Relaxed point defects in Cu2HgSiS3Te (Cm)

Each is one defect in a periodic cell, named by the atoms that it adds and removes. Nearby atoms may have rearranged, and its site needn't be the most stable one. Unless it was free, the lattice is the bulk crystal's, which may come from another functional.

One Cu vacancy (Cu15Hg8S24Si8Te8), relaxed in r2SCAN:
63
Lattice="-8.0262 7.9734 0.11 8.0262 7.9734 -0.11 -7.8285 0 -10.5257" pbc="T T T"
Cu -7.75 13.871 -10.512
Te -0.079 8.184 -9.486
Te -4.054 3.973 -9.327
Te -8.072 7.988 -9.266
Te -4.037 11.952 -9.297
S -3.579 7.958 -9.173
S -7.534 3.977 -9.098
S -7.563 12.015 -9.123
S -11.599 7.96 -9.029
Hg -9.687 3.925 -7.848
Hg -5.751 7.946 -7.842
Hg -13.867 7.961 -7.811
Si -1.903 7.955 -7.79
Hg -9.754 11.937 -7.815
Si -5.967 4.012 -7.674
Si -5.953 11.976 -7.676
Si -9.97 7.958 -7.61
S -1.823 6.229 -6.493
S -1.871 9.67 -6.465
S -5.868 2.27 -6.403
S -5.847 5.729 -6.374
S -5.883 10.241 -6.402
S -5.864 13.712 -6.405
S -9.882 6.226 -6.347
S -9.884 9.699 -6.338
Cu 0.203 6.198 -5.352
Cu 0.188 9.752 -5.379
Cu -3.832 2.192 -5.294
Cu -3.773 5.768 -5.327
Cu -3.827 10.195 -5.297
Cu -3.818 13.729 -5.285
Cu -7.831 6.195 -5.238
Cu -7.838 9.763 -5.219
Te 3.907 7.961 -4.101
Te -0.152 11.953 -4.072
Te -0.143 4 -4.037
Te -4.108 7.962 -4.042
S -3.675 4 -3.872
S 0.355 7.978 -3.907
S -7.651 7.966 -3.78
S -3.704 11.959 -3.818
Hg -1.824 7.965 -2.557
Hg -1.797 0.153 -2.531
Hg -5.854 3.981 -2.536
Si 1.981 7.953 -2.479
Si -2.077 3.971 -2.411
Si -5.991 7.944 -2.379
Hg -5.896 11.76 -2.429
Si -2.053 11.982 -2.42
S 2.048 6.218 -1.215
S 2.028 9.694 -1.203
S -1.954 13.715 -1.152
S -2.026 2.302 -1.107
S -1.957 5.715 -1.131
S -5.957 6.213 -1.09
S -1.94 10.246 -1.14
S -5.912 9.59 -1.048
Cu 4.1 6.176 -0.111
Cu 4.054 9.751 -0.095
Cu 0.108 5.761 -0.005
Cu -3.916 6.18 0.034
Cu -3.876 9.72 0.015
Cu 0.092 10.207 -0.016
